Relaxed structures: AgAl with Cu on 3 of 10 Ag sites

The cell and atoms relaxed within their starting symmetry. The learned potential PET-MAD chose the sites of any additives.

The crystal (Ag7Al10Cu3), relaxed in r2SCAN:
20
Lattice="4.9896 0.0102 -0.0078 2.5098 7.1961 -0.0025 1.6551 2.8816 8.7285" pbc="T T T"
Al 0.795 1.481 1.147
Al 5.799 7.156 1.143
Al 3.361 2.922 1.17
Al 5.862 4.323 1.196
Al 3.371 5.718 1.172
Ag 2.499 1.484 3.205
Cu 4.998 2.981 3.153
Cu 2.503 4.32 3.159
Cu 5.011 5.664 3.156
Ag 7.503 7.161 3.202
Ag 1.629 2.909 5.446
Ag 4.123 4.328 5.365
Ag 6.627 5.744 5.444
Ag 4.186 7.182 5.492
Ag 6.683 8.672 5.489
Al 3.301 2.902 7.645
Al 5.784 4.327 7.64
Al 3.327 5.756 7.648
Al 5.847 7.204 7.654
Al 8.337 8.647 7.656
